Relaxed structures from a DFT study of the Ga vacancy at the threading screw (c-type) dislocation in GaN (P63mc)

They can include metastable forms and reference structures, such as a clean host or a free molecule. Learned potentials proposed many of the starting structures, and made any amorphous part.

The defect in the dipole's cell (Ga335N336, charge -2, net moment 1 μB), relaxed in r2SCAN:
671
Lattice="17.5781 -19.2567 2.5678 20.6375 19.2567 -2.5087 0 0 10.3674" pbc="T T T"
N 16.964 10.547 -1.353
N 15.381 13.317 -1.424
N 23.314 10.56 -1.3
N 24.9 13.319 -1.288
N 20.139 10.557 -1.249
N 18.549 13.319 -1.209
N 21.725 13.324 -1.167
N 20.122 16.087 -0.966
N 23.298 16.089 -0.995
Ga 13.75 8.719 -0.929
Ga 26.533 8.705 -0.872
Ga 15.345 11.479 -0.822
Ga 15.341 5.963 -0.663
Ga 24.926 5.98 -0.661
Ga 16.939 8.719 -0.692
Ga 23.333 8.724 -0.66
Ga 24.932 11.464 -0.727
Ga 20.135 8.724 -0.6
Ga 18.535 11.472 -0.632
Ga 21.732 11.472 -0.6
Ga 16.936 14.229 -0.605
Ga 18.538 5.973 -0.51
Ga 21.733 5.98 -0.507
Ga 20.126 14.221 -0.475
Ga 23.324 14.218 -0.513
N 4.254 3.243 -0.254
Ga 16.948 3.22 -0.327
Ga 20.139 3.229 -0.276
Ga 23.32 3.241 -0.336
Ga 18.515 16.97 -0.269
Ga 21.703 16.967 -0.236
Ga 12.195 0.463 0.021
Ga 15.381 0.47 -0.008
Ga 18.565 0.474 0.004
Ga 21.742 0.485 0.01
Ga 24.901 0.509 -0.02
N 32.82 3.247 0.042
N 7.497 3.235 0.056
N 9.262 0.39 0.234
Ga 2.632 2.289 0.228
Ga 23.387 -2.258 0.37
Ga 5.828 2.288 0.351
Ga 34.454 2.285 0.375
Ga 13.822 -2.287 0.484
N 31.218 5.947 0.514
N 9.052 5.959 0.496
Ga 26.575 -2.236 0.576
Ga 31.272 2.264 0.711
N 29.567 3.196 0.716
N 10.619 8.715 0.684
Ga 24.984 -5.007 0.764
N 8.949 -3.156 0.782
N 10.737 3.221 0.805
N 29.657 8.715 0.759
N 7.433 -5.939 0.928
Ga 12.241 -5.035 0.914
Ga 10.633 -2.251 0.942
Ga 9.05 2.389 0.87
Ga 7.394 5.038 0.868
Ga 32.876 5.007 0.88
N 28.076 5.943 0.975
N 12.219 5.955 0.966
N 13.791 8.709 1.027
Ga 28.162 -4.97 1.146
N 31.391 -3.143 1.074
Ga 8.986 7.791 1.14
N 26.493 8.716 1.086
N 15.391 11.452 1.133
Ga 10.65 -7.791 1.153
N 24.907 11.487 1.23
N 5.818 -3.172 1.319
N 15.368 5.93 1.295
N 24.904 5.948 1.294
N 16.962 8.697 1.263
N 23.317 8.717 1.294
N 18.557 11.467 1.322
Ga 29.743 -7.762 1.423
Ga 9.064 -4.998 1.37
N 13.796 3.145 1.437
N 26.5 3.161 1.372
Ga 10.581 5.034 1.386
Ga 29.718 4.977 1.392
N 18.548 5.94 1.446
N 21.728 5.949 1.448
N 20.139 8.709 1.354
N 21.73 11.479 1.354
N 16.986 14.223 1.35
N 23.317 14.248 1.443
Ga 7.482 -7.79 1.51
N 34.534 -3.165 1.47
Ga 29.744 -2.184 1.464
Ga 12.163 7.801 1.526
N 20.145 14.238 1.479
Ga 31.332 -4.994 1.637
N 16.966 3.173 1.631
N 23.326 3.184 1.62
Ga 28.122 7.775 1.575
Ga 13.755 10.555 1.627
N 7.165 -0.377 1.666
N 28.239 0.36 1.678
N 20.146 3.184 1.681
Ga 26.527 10.547 1.729
N 18.557 16.998 1.685
N 21.723 17.001 1.718
Ga 5.879 -5.041 1.789
N 1.032 -0.408 1.843
N 4.17 -0.393 1.804
N 32.896 -0.367 1.832
Ga 26.537 5.04 1.841
Ga 15.344 7.796 1.831
Ga 15.367 13.278 1.809
Ga 7.397 -2.259 1.893
N 36.082 -0.406 1.887
N 15.408 0.399 1.949
N 24.964 0.412 1.94
Ga 28.171 2.301 1.884
Ga 13.749 5.037 1.864
Ga 24.935 7.8 1.862
Ga 16.948 10.542 1.878
Ga 23.336 10.556 1.93
Ga 24.931 13.309 1.939
N 29.529 -0.299 2.02
N 12.248 0.294 1.977
N 18.581 0.423 1.96
N 21.766 0.428 1.968
Ga 18.542 7.8 1.993
Ga 21.739 7.806 2.004
Ga 20.139 10.552 1.982
Ga 18.542 13.296 2.023
Ga 32.917 -2.272 2.084
Ga 12.227 2.224 2.053
Ga 16.946 5.05 2.095
Ga 23.34 5.058 2.092
Ga 21.733 13.304 2.062
N 18.619 -16.019 2.247
Ga 4.249 -2.283 2.187
N 2.627 2.353 2.184
Ga 20.144 5.057 2.164
Ga 23.322 16.055 2.232
N 15.411 -16.018 2.302
N 17.01 -2.335 2.279
N 20.201 -2.323 2.258
N 23.405 -2.32 2.329
Ga 8.806 0.345 2.307
Ga 15.377 2.293 2.317
Ga 24.948 2.311 2.281
N 5.81 2.38 2.301
N 34.456 2.355 2.329
Ga 20.124 16.051 2.263
N 13.833 -2.361 2.436
Ga 18.56 2.305 2.397
Ga 21.751 2.312 2.396
N 17.005 -13.288 2.505
N 20.215 -13.282 2.509
N 18.608 -5.07 2.484
N 21.807 -5.06 2.525
N 18.608 -10.548 2.607
N 17.008 -7.814 2.633
N 20.21 -7.805 2.614
N 15.414 -5.083 2.587
N 26.642 -2.356 2.552
Ga 2.6 0.462 2.584
Ga 5.717 0.473 2.584
Ga 34.49 0.458 2.65
N 13.792 -13.289 2.661
N 23.427 -13.284 2.687
N 15.402 -10.556 2.691
N 21.815 -10.542 2.68
N 23.411 -7.797 2.745
N 25.004 -5.05 2.72
Ga 17.002 -0.451 2.699
Ga 20.18 -0.441 2.699
Ga 23.372 -0.428 2.722
Ga 26.58 -0.436 2.707
Ga 31.376 0.504 2.692
Ga 37.653 0.455 2.652
N 31.255 2.38 2.708
Ga 17.012 -16.97 2.794
N 13.808 -7.824 2.803
Ga 13.842 -0.459 2.753
N 8.966 2.274 2.826
N 7.425 5.066 2.822
N 32.848 5.073 2.824
N 12.194 -10.551 2.927
N 25.016 -10.544 2.907
N 12.23 -5.096 2.867
N 10.679 -2.424 2.902
N 26.599 -7.793 3.018
Ga 18.613 -3.2 2.976
Ga 21.802 -3.185 3.006
Ga 4.202 3.214 2.973
Ga 15.412 -14.231 3.131
Ga 18.605 -14.222 3.058
Ga 21.793 -14.217 3.143
N 10.608 -7.783 3.111
N 28.193 -5.071 3.105
Ga 15.44 -3.213 3.068
Ga 10.713 -0.538 3.109
N 9.034 7.778 3.099
Ga 17.013 -11.477 3.24
Ga 20.201 -11.465 3.238
Ga 17.024 -5.965 3.205
Ga 20.207 -5.95 3.178
Ga 25.003 -3.16 3.167
Ga 15.427 -8.731 3.347
Ga 18.612 -8.715 3.256
Ga 21.797 -8.703 3.317
Ga 23.391 -5.936 3.299
N 9.012 -5 3.331
Ga 7.377 3.184 3.268
Ga 32.881 3.182 3.307
N 10.627 4.98 3.348
Ga 13.825 -11.487 3.399
Ga 23.385 -11.461 3.396
N 29.785 -7.788 3.38
Ga 13.85 -5.986 3.389
Ga 12.3 -3.248 3.368
N 29.912 -2.536 3.394
N 29.659 4.939 3.363
Ga 24.976 -8.701 3.526
N 7.437 -7.767 3.468
N 12.204 7.765 3.485
N 28.079 7.755 3.533
Ga 12.236 -8.727 3.583
Ga 26.558 -5.942 3.584
N 31.418 -5.081 3.588
N 13.789 10.546 3.585
Ga 10.648 -11.501 3.708
Ga 10.654 -5.95 3.735
N 5.85 -4.988 3.748
Ga 28.182 -3.239 3.665
Ga 8.979 5.938 3.72
Ga 31.296 5.901 3.745
N 26.493 10.543 3.685
N 28.016 2.267 3.842
N 13.793 4.995 3.823
N 26.466 5.036 3.792
N 15.374 7.776 3.787
N 24.898 7.796 3.816
N 16.961 10.549 3.833
N 15.372 13.323 3.764
Ga 9.065 -8.719 3.918
Ga 28.152 -8.697 3.851
N 7.432 -2.176 3.852
N 18.549 7.789 3.947
Ga 10.574 8.72 3.911
N 20.137 10.558 3.936
N 23.314 10.56 3.884
N 24.899 13.318 3.896
Ga 29.752 -5.946 3.999
Ga 9.078 -3.176 3.986
N 33.008 -2.298 4.023
Ga 29.658 -0.762 4.035
N 12.24 2.182 3.999
Ga 10.564 3.146 3.998
N 23.304 5.041 4.046
N 21.724 7.798 3.958
Ga 29.709 8.687 3.988
N 18.542 13.324 3.978
N 21.722 13.325 4.017
N 4.261 -2.236 4.143
Ga 29.804 3.077 4.056
N 16.962 5.02 4.05
N 20.135 5.034 4.117
Ga 7.479 -5.946 4.155
N 24.875 2.283 4.231
Ga 12.153 5.947 4.193
Ga 28.147 5.909 4.198
N 20.115 16.091 4.219
N 23.295 16.09 4.189
Ga 31.393 -3.28 4.34
N 15.378 2.252 4.271
N 21.721 2.281 4.35
Ga 13.749 8.721 4.255
Ga 26.538 8.697 4.314
N 18.552 2.271 4.351
Ga 15.342 11.484 4.363
Ga 5.896 -3.184 4.543
N 2.653 0.502 4.537
N 5.854 0.536 4.517
Ga 15.341 5.964 4.521
Ga 24.933 5.976 4.523
Ga 16.938 8.721 4.492
Ga 23.335 8.723 4.523
Ga 24.932 11.462 4.458
N 31.252 0.201 4.615
N 34.515 0.493 4.584
N 37.685 0.492 4.606
Ga 26.527 3.243 4.576
Ga 20.135 8.725 4.584
Ga 18.532 11.477 4.553
Ga 21.732 11.473 4.584
Ga 16.925 14.243 4.584
Ga 34.525 -3.224 4.714
N 13.772 -0.508 4.71
N 16.969 -0.489 4.654
N 20.146 -0.479 4.654
N 23.293 -0.475 4.674
N 26.348 -0.497 4.66
Ga 13.739 3.208 4.659
Ga 18.538 5.974 4.674
Ga 21.734 5.98 4.677
Ga 20.122 14.225 4.709
Ga 23.322 14.219 4.672
N 17.015 -16.913 4.752
Ga 23.33 3.243 4.843
N 18.594 -3.226 4.931
Ga 7.505 -0.407 4.904
Ga 27.964 0.505 4.858
N 4.256 3.244 4.93
Ga 16.949 3.221 4.856
Ga 20.141 3.231 4.907
Ga 18.5 16.982 4.91
Ga 21.698 16.97 4.948
N 18.609 -14.173 5.013
N 15.388 -3.235 5.025
N 21.797 -3.219 4.963
Ga 4.258 -0.45 5.038
Ga 32.935 -0.532 5.023
N 15.408 -14.18 5.086
N 21.806 -14.163 5.098
N 20.21 -5.962 5.133
N 25.007 -3.212 5.127
Ga 1.054 -0.459 5.073
Ga 36.077 -0.458 5.127
N 10.463 -0.406 5.089
N 17.008 -11.443 5.195
N 20.212 -11.435 5.192
N 18.61 -8.703 5.21
N 17.003 -5.969 5.16
Ga 12.194 0.463 5.205
Ga 15.379 0.47 5.176
Ga 18.561 0.475 5.188
Ga 21.728 0.488 5.196
Ga 24.866 0.518 5.167
N 7.498 3.236 5.24
N 32.829 3.197 5.207
N 15.404 -8.71 5.302
N 21.816 -8.699 5.272
N 13.794 -5.972 5.346
N 23.418 -5.957 5.256
N 12.165 -3.213 5.332
N 13.805 -11.451 5.354
N 23.415 -11.441 5.351
N 9.262 0.39 5.418
Ga 2.634 2.289 5.412
Ga 15.408 -16.067 5.539
Ga 18.599 -16.052 5.476
N 12.197 -8.718 5.54
N 25.021 -8.704 5.484
N 26.626 -5.936 5.545
Ga 17.003 -2.284 5.507
Ga 20.191 -2.276 5.485
Ga 5.829 2.289 5.535
N 28.246 -3.134 5.623
Ga 23.38 -2.257 5.553
Ga 34.415 2.27 5.568
Ga 17.005 -13.309 5.736
Ga 20.192 -13.296 5.738
N 10.605 -11.491 5.666
N 10.59 -5.949 5.696
Ga 18.608 -5.035 5.713
Ga 13.821 -2.287 5.668
N 31.222 5.914 5.7
N 9.053 5.963 5.68
Ga 18.604 -10.548 5.837
N 28.2 -8.711 5.81
Ga 20.203 -7.786 5.844
Ga 15.422 -5.045 5.817
Ga 21.797 -5.024 5.755
Ga 26.559 -2.215 5.764
Ga 13.823 -13.32 5.904
Ga 23.378 -13.295 5.913
Ga 15.418 -10.559 5.923
Ga 21.793 -10.538 5.909
N 9.021 -8.721 5.875
Ga 17.015 -7.797 5.863
Ga 24.983 -5.003 5.948
N 10.621 8.724 5.868
N 29.662 8.701 5.944
Ga 13.828 -7.807 6.034
Ga 23.392 -7.776 5.974
N 29.791 -5.928 5.957
N 8.948 -3.156 5.966
N 29.665 2.995 6.016
N 10.737 3.223 5.989
Ga 32.863 4.917 6.04
Ga 24.982 -10.539 6.136
N 7.432 -5.94 6.112
Ga 12.241 -5.035 6.098
Ga 10.632 -2.252 6.126
Ga 9.05 2.39 6.055
Ga 7.395 5.041 6.052
N 12.22 5.959 6.15
Ga 12.234 -10.572 6.155
Ga 26.574 -7.756 6.248
N 28.1 5.895 6.152
N 13.79 8.719 6.211
Ga 10.649 -7.791 6.338
Ga 28.162 -4.948 6.343
N 31.372 -3.13 6.271
Ga 8.989 7.796 6.324
N 26.504 8.701 6.27
N 15.385 11.476 6.318
Ga 30.921 1.288 6.413
N 16.959 8.706 6.447
N 24.91 11.482 6.414
N 5.816 -3.172 6.503
N 26.452 3.186 6.53
N 15.367 5.934 6.478
N 24.903 5.954 6.478
N 20.136 8.714 6.538
N 23.317 8.719 6.477
N 18.551 11.479 6.507
N 21.728 11.481 6.537
N 16.973 14.255 6.538
Ga 29.741 -7.755 6.606
Ga 9.063 -4.998 6.554
Ga 29.777 -2.089 6.649
N 13.796 3.146 6.621
Ga 29.752 4.876 6.554
Ga 10.582 5.036 6.569
N 18.546 5.944 6.629
N 21.726 5.952 6.631
N 23.316 14.247 6.627
Ga 7.482 -7.791 6.694
N 34.509 -3.152 6.671
Ga 12.163 7.806 6.71
N 20.141 14.243 6.663
Ga 31.325 -4.979 6.826
N 7.164 -0.377 6.85
N 28.135 0.38 6.816
N 16.965 3.174 6.814
N 23.317 3.187 6.801
Ga 28.134 7.742 6.751
Ga 13.754 10.567 6.811
N 32.849 -0.317 6.931
N 20.143 3.186 6.864
Ga 26.532 10.538 6.91
N 18.556 17.009 6.864
N 21.721 17.003 6.903
Ga 5.878 -5.042 6.973
N 1.025 -0.406 7.029
N 4.167 -0.392 6.988
N 29.535 -0.093 7.026
Ga 13.749 5.04 7.048
Ga 26.534 5.046 7.027
Ga 15.343 7.801 7.014
Ga 24.935 7.802 7.045
Ga 15.354 13.309 6.992
Ga 7.396 -2.259 7.077
N 36.058 -0.391 7.082
N 15.407 0.399 7.133
N 18.58 0.423 7.145
N 24.963 0.42 7.131
Ga 28.075 2.305 7.059
Ga 16.942 10.554 7.061
Ga 23.335 10.557 7.113
Ga 24.931 13.306 7.122
N 12.248 0.295 7.161
N 21.763 0.43 7.153
Ga 12.227 2.225 7.237
Ga 18.539 7.805 7.176
Ga 21.737 7.809 7.187
Ga 20.135 10.558 7.165
Ga 18.532 13.312 7.204
Ga 21.73 13.307 7.245
Ga 32.886 -2.178 7.275
Ga 16.945 5.052 7.279
Ga 20.142 5.059 7.347
Ga 23.338 5.061 7.275
N 18.622 -16.022 7.431
Ga 4.247 -2.282 7.37
N 20.201 -2.323 7.442
N 2.624 2.353 7.369
Ga 20.119 16.055 7.445
Ga 23.321 16.056 7.415
N 15.414 -16.038 7.493
N 17.01 -2.335 7.462
N 23.405 -2.318 7.512
Ga 8.805 0.345 7.49
Ga 15.376 2.294 7.501
Ga 24.932 2.319 7.473
N 5.809 2.38 7.485
N 34.423 2.359 7.538
N 13.833 -2.361 7.62
Ga 18.558 2.306 7.58
Ga 21.746 2.314 7.58
N 17.003 -13.292 7.69
N 20.215 -13.282 7.693
N 18.609 -5.07 7.668
N 21.809 -5.059 7.71
N 26.635 -2.328 7.742
N 18.608 -10.549 7.791
N 17.007 -7.815 7.817
N 20.211 -7.805 7.798
N 15.413 -5.084 7.771
Ga 2.595 0.463 7.767
Ga 5.716 0.473 7.767
Ga 34.385 0.451 7.813
Ga 37.634 0.458 7.835
N 13.788 -13.296 7.856
N 23.429 -13.281 7.871
N 15.4 -10.558 7.876
N 21.816 -10.541 7.864
N 23.414 -7.793 7.929
N 25.01 -5.041 7.903
Ga 13.841 -0.459 7.937
Ga 17.001 -0.451 7.883
Ga 20.179 -0.441 7.884
Ga 23.372 -0.427 7.905
Ga 26.584 -0.418 7.919
Ga 17.013 -16.975 7.981
N 13.806 -7.827 7.988
N 8.965 2.273 8.01
N 32.825 5.035 8.009
N 7.425 5.066 8.006
N 12.19 -10.561 8.112
N 25.02 -10.535 8.092
N 12.229 -5.098 8.051
N 10.679 -2.425 8.086
N 31.122 2.279 8.133
Ga 18.604 -14.224 8.242
N 26.61 -7.768 8.205
Ga 18.613 -3.2 8.16
Ga 21.803 -3.184 8.19
Ga 4.2 3.214 8.156
Ga 15.405 -14.246 8.31
Ga 21.794 -14.216 8.327
N 10.608 -7.787 8.295
N 28.218 -4.992 8.303
Ga 15.44 -3.214 8.252
Ga 10.713 -0.538 8.292
N 9.034 7.778 8.282
Ga 17.011 -11.481 8.424
Ga 20.201 -11.465 8.422
Ga 18.612 -8.716 8.44
Ga 17.024 -5.966 8.389
Ga 20.209 -5.949 8.362
Ga 25.009 -3.154 8.351
Ga 32.795 3.129 8.429
Ga 15.426 -8.734 8.532
Ga 21.8 -8.701 8.501
Ga 23.397 -5.932 8.482
N 9.012 -5.002 8.515
Ga 7.377 3.184 8.451
N 10.628 4.98 8.532
N 29.628 4.995 8.512
Ga 13.821 -11.499 8.584
Ga 23.388 -11.456 8.58
N 29.787 -7.764 8.564
Ga 13.849 -5.988 8.573
Ga 12.299 -3.249 8.552
N 29.943 -2.278 8.596
Ga 24.985 -8.688 8.709
N 7.439 -7.772 8.652
N 12.205 7.765 8.669
N 28.072 7.768 8.711
Ga 12.233 -8.735 8.766
Ga 26.582 -5.905 8.763
N 31.406 -5.016 8.778
Ga 28.249 -3.124 8.836
N 13.792 10.543 8.767
Ga 10.649 -11.529 8.891
Ga 10.653 -5.953 8.919
N 5.85 -4.99 8.932
Ga 8.979 5.937 8.904
Ga 31.283 5.899 8.917
N 26.492 10.548 8.867
Ga 28.157 -8.684 9.035
N 7.432 -2.178 9.036
Ga 29.954 -0.32 8.997
N 27.919 2.262 8.997
N 13.794 4.994 9.006
N 26.457 5.041 8.983
N 15.375 7.775 8.971
N 24.895 7.8 9
Ga 9.065 -8.728 9.101
Ga 29.625 3.151 9.137
N 18.549 7.788 9.13
N 21.723 7.798 9.141
Ga 10.575 8.719 9.094
Ga 29.755 -5.917 9.182
Ga 9.078 -3.178 9.17
N 32.991 -2.184 9.235
N 12.24 2.182 9.182
Ga 10.564 3.146 9.181
N 16.962 5.02 9.234
N 23.3 5.04 9.229
Ga 29.707 8.689 9.168
Ga 7.479 -5.949 9.338
N 4.261 -2.237 9.326
N 20.134 5.033 9.301
N 24.859 2.281 9.424
Ga 12.153 5.946 9.376
Ga 28.127 5.934 9.38
Ga 31.373 -3.192 9.501
N 15.378 2.252 9.455
N 18.551 2.27 9.535
N 21.716 2.278 9.534
Ga 5.896 -3.185 9.727
N 2.652 0.502 9.72
N 5.853 0.535 9.7
N 16.972 -0.489 9.838
N 20.154 -0.479 9.838
N 34.514 0.517 9.788
N 37.685 0.499 9.789
Ga 13.739 3.208 9.843
Ga 26.501 3.243 9.782
N 17.006 -16.911 9.938
Ga 34.505 -3.179 9.882
N 13.773 -0.508 9.894
N 23.316 -0.476 9.857
N 26.423 -0.489 9.881
N 31.328 0.627 9.961
N 18.595 -3.226 10.115
N 21.801 -3.218 10.147
Ga 7.505 -0.408 10.088
Ga 28.083 0.461 10.06
N 18.607 -14.173 10.197
N 15.389 -3.235 10.209
Ga 4.257 -0.451 10.221
Ga 32.873 -0.389 10.196
N 15.402 -14.184 10.267
N 21.805 -14.163 10.281
N 17.003 -5.97 10.344
N 20.21 -5.962 10.316
N 25.014 -3.214 10.311
Ga 1.053 -0.456 10.255
Ga 36.075 -0.453 10.294
N 10.464 -0.406 10.273
N 17.006 -11.445 10.378
N 20.211 -11.436 10.375
N 18.609 -8.704 10.394
N 23.419 -5.957 10.439
N 13.798 -11.462 10.539
N 23.415 -11.441 10.535
N 15.402 -8.714 10.486
N 21.816 -8.7 10.455
N 13.794 -5.972 10.53
N 12.166 -3.213 10.516
Ga 15.389 -16.071 10.711
Ga 18.593 -16.052 10.659
N 12.197 -8.719 10.724
N 25.021 -8.705 10.666
N 26.628 -5.939 10.723
Ga 17.004 -2.284 10.691
Ga 20.194 -2.276 10.669
N 10.606 -11.492 10.85
N 28.274 -3.147 10.795
Ga 17 -13.312 10.916
Ga 20.19 -13.296 10.921
N 10.591 -5.948 10.879
Ga 18.608 -5.036 10.896
Ga 21.799 -5.024 10.938
Ga 18.602 -10.549 11.02
N 28.203 -8.712 10.993
Ga 17.013 -7.799 11.046
Ga 20.203 -7.786 11.027
Ga 15.422 -5.045 11.001
Ga 13.805 -13.34 11.068
Ga 23.377 -13.295 11.096
Ga 15.413 -10.566 11.104
Ga 21.792 -10.539 11.092
N 9.021 -8.72 11.058
N 29.799 -5.936 11.14
Ga 13.828 -7.808 11.216
Ga 23.392 -7.777 11.157
Ga 12.232 -10.573 11.336
Ga 24.981 -10.54 11.318
Ga 26.574 -7.761 11.428
